Relaxed structures: YNi4In

One point defect at a time was put into YNi4In: Y-on-In antisite; N interstitial. The perfect cell has 24 atoms. Its lattice was held, and the atoms relaxed.

YNi4In (F-43m), relaxed in r2SCAN+SOC:
{"group": "F-43m", "cell": {"a": 6.988}, "sites": [["In", "4c", 0.25, 0.25, 0.25], ["Ni", "16e", 0.1238, 0.1238, 0.6238], ["Y", "4a", 0, 0, 0]]}

A neutral Y-on-In antisite in YNi4In (F-43m), 24-atom cell, relaxed in r2SCAN:
{"group": "P-43m", "cell": {"a": 6.988}, "sites": [["In", "3d", 0, 0, 0.5], ["Ni", "4e", 0.127, 0.127, 0.873], ["Ni", "12i", 0.1251, 0.3742, 0.6258], ["Y", "1b", 0.5, 0.5, 0.5], ["Y", "4e", 0.2446, 0.2446, 0.2446]]}

A neutral Y-on-In antisite in YNi4In (F-43m), 24-atom cell, relaxed in PBEsol:
{"group": "P-43m", "cell": {"a": 6.949}, "sites": [["In", "3d", 0, 0, 0.5], ["Ni", "4e", 0.1266, 0.1266, 0.8734], ["Ni", "12i", 0.1251, 0.3743, 0.6257], ["Y", "1b", 0.5, 0.5, 0.5], ["Y", "4e", 0.245, 0.245, 0.245]]}

A neutral Y-on-In antisite in YNi4In (F-43m), 24-atom cell, relaxed in r2SCAN+SOC:
{"group": "P-43m", "cell": {"a": 6.988}, "sites": [["In", "3d", 0, 0, 0.5], ["Ni", "4e", 0.127, 0.127, 0.873], ["Ni", "12i", 0.1251, 0.3742, 0.6258], ["Y", "1b", 0.5, 0.5, 0.5], ["Y", "4e", 0.2446, 0.2446, 0.2446]]}

A neutral N interstitial in YNi4In (F-43m), 24-atom cell, relaxed in r2SCAN:
{"group": "R3m", "cell": {"a": 9.883, "c": 12.104}, "sites": [["In", "3a", 0, 0, 0.2942], ["In", "9b", 0.1708, 0.3416, 0.5832], ["N", "3a", 0, 0, 0.1183], ["Ni", "3a", 0, 0, 0.8764], ["Ni", "9b", 0.0898, 0.1796, 0.038], ["Ni", "9b", 0.1694, 0.0847, 0.7177], ["Ni", "9b", 0.1714, 0.3428, 0.2148], ["Ni", "18c", 0.0031, 0.2513, 0.3787], ["Y", "3a", 0, 0, 0.5246], ["Y", "9b", 0.1755, 0.351, 0.8346]]}

A neutral N interstitial in YNi4In (F-43m), 24-atom cell, relaxed in PBEsol:
{"group": "R3m", "cell": {"a": 9.827, "c": 12.036}, "sites": [["In", "3a", 0, 0, 0.2944], ["In", "9b", 0.1707, 0.3414, 0.5833], ["N", "3a", 0, 0, 0.1185], ["Ni", "3a", 0, 0, 0.8762], ["Ni", "9b", 0.0897, 0.1795, 0.0377], ["Ni", "9b", 0.1691, 0.0845, 0.7174], ["Ni", "9b", 0.1711, 0.3421, 0.2145], ["Ni", "18c", 0.003, 0.2515, 0.3789], ["Y", "3a", 0, 0, 0.5244], ["Y", "9b", 0.1756, 0.3513, 0.8347]]}

A neutral N interstitial in YNi4In (F-43m), 24-atom cell, relaxed in r2SCAN+SOC:
{"group": "R3m", "cell": {"a": 9.883, "c": 12.104}, "sites": [["In", "3a", 0, 0, 0.2942], ["In", "9b", 0.1708, 0.3417, 0.5832], ["N", "3a", 0, 0, 0.1184], ["Ni", "3a", 0, 0, 0.8763], ["Ni", "9b", 0.0898, 0.1795, 0.038], ["Ni", "9b", 0.1694, 0.0847, 0.7177], ["Ni", "9b", 0.1715, 0.3429, 0.2148], ["Ni", "18c", 0.0032, 0.2513, 0.3787], ["Y", "3a", 0, 0, 0.5246], ["Y", "9b", 0.1755, 0.351, 0.8345]]}
